Relaxed crystal structures

BaRhCu2 (R3m), relaxed in r2SCAN:
{"group": "R3m", "cell": {"a": 4.318, "c": 16.189}, "sites": [["Ba", "3a", 0, 0, 0], ["Rh", "3a", 0, 0, 0.1816], ["Cu", "3a", 0, 0, 0.5025], ["Cu", "3a", 0, 0, 0.8173]]}

BaGaBi2 (C2/m), relaxed in r2SCAN:
{"group": "C2/m", "cell": {"a": 26.123, "b": 4.504, "c": 4.793, "beta": 90.89}, "sites": [["Ba", "4i", 0.8653, 0, 0.238], ["Ga", "4i", 0.0207, 0, 0.2518], ["Bi", "4i", 0.5827, 0, 0.2588], ["Bi", "4i", 0.2452, 0, 0.286]]}
